Relaxed point defects in Sc3Al (P63/mmc)

Each is one defect in a periodic cell, named by the atoms that it adds and removes. Nearby atoms may have rearranged, and its site needn't be the most stable one. Unless it was free, the lattice is the bulk crystal's, which may come from another functional.

One Sc vacancy (Al12Sc35, net moment 16.8 μB), relaxed in r2SCAN:
47
Lattice="0 0 10.1479 9.4521 5.4572 0 -9.4521 5.4572 0" pbc="T T T"
Sc 1.637 1.176 1.268
Sc -3.206 3.634 1.268
Al -0.138 3.64 1.268
Al -6.301 3.703 1.268
Sc -1.52 6.396 1.268
Sc 1.567 6.413 1.268
Sc 4.735 6.413 1.268
Sc 7.821 6.396 1.268
Sc -4.788 6.633 1.268
Al -3.013 9.097 1.268
Sc 0.055 9.091 1.268
Sc 1.605 4.415 3.656
Sc 4.696 4.415 3.656
Sc -0.054 1.861 3.831
Sc -1.495 4.542 3.811
Sc 7.796 4.542 3.811
Sc -7.828 4.56 3.781
Sc -4.774 4.56 3.781
Sc -3.097 7.318 3.831
Al 0.023 7.271 3.799
Sc 3.151 7.339 3.822
Al 6.278 7.271 3.799
Al -6.301 7.226 3.872
Sc -1.619 0.949 6.342
Sc -3.17 3.571 6.342
Al 0.014 3.628 6.342
Sc 3.151 3.582 6.342
Sc 1.518 6.318 6.342
Sc 4.783 6.318 6.342
Sc -7.834 6.363 6.342
Sc -4.769 6.363 6.342
Sc -1.532 6.406 6.342
Sc 0.019 9.028 6.342
Al -3.165 9.085 6.342
Al 3.151 9.072 6.342
Al -6.301 7.226 8.812
Sc -0.054 1.861 8.854
Sc -1.495 4.542 8.874
Sc 7.796 4.542 8.874
Sc -7.828 4.56 8.904
Sc -4.774 4.56 8.904
Sc -3.097 7.318 8.854
Al 0.023 7.271 8.886
Sc 3.151 7.339 8.863
Al 6.278 7.271 8.886
Sc 1.605 4.415 9.029
Sc 4.696 4.415 9.029

One Al vacancy (Al11Sc36, net moment 21.9 μB), relaxed in r2SCAN:
47
Lattice="0 0 10.1479 9.4521 5.4572 0 -9.4521 5.4572 0" pbc="T T T"
Al -6.301 3.638 1.268
Sc -3.198 3.591 1.268
Sc 3.198 3.591 1.268
Al 6.301 3.638 1.268
Sc -7.813 6.349 1.268
Sc 7.813 6.349 1.268
Sc -4.775 6.395 1.268
Sc -1.558 6.431 1.268
Sc 1.558 6.431 1.268
Sc 4.775 6.395 1.268
Sc 0 9.039 1.268
Al -3.134 1.829 3.799
Al 3.134 1.829 3.799
Sc 0 1.857 3.829
Sc -7.832 4.522 3.806
Sc -4.771 4.522 3.806
Sc -1.543 4.529 3.829
Sc 1.543 4.529 3.829
Sc 4.771 4.522 3.806
Sc 7.832 4.522 3.806
Sc -3.151 7.328 3.806
Al 0 7.257 3.799
Sc 3.151 7.328 3.806
Al -6.301 3.638 6.342
Sc -3.152 3.59 6.342
Al 0 3.638 6.342
Sc 3.152 3.59 6.342
Al 6.301 3.638 6.342
Sc -7.835 6.39 6.342
Sc -4.772 6.393 6.342
Sc -1.534 6.392 6.342
Sc 1.534 6.392 6.342
Sc 4.772 6.393 6.342
Sc 7.835 6.39 6.342
Sc 0 9.043 6.342
Al -3.134 1.829 8.886
Al 3.134 1.829 8.886
Sc 0 1.857 8.856
Sc -7.832 4.522 8.879
Sc -4.771 4.522 8.879
Sc -1.543 4.529 8.856
Sc 1.543 4.529 8.856
Sc 4.771 4.522 8.879
Sc 7.832 4.522 8.879
Sc -3.151 7.328 8.879
Al 0 7.257 8.886
Sc 3.151 7.328 8.879
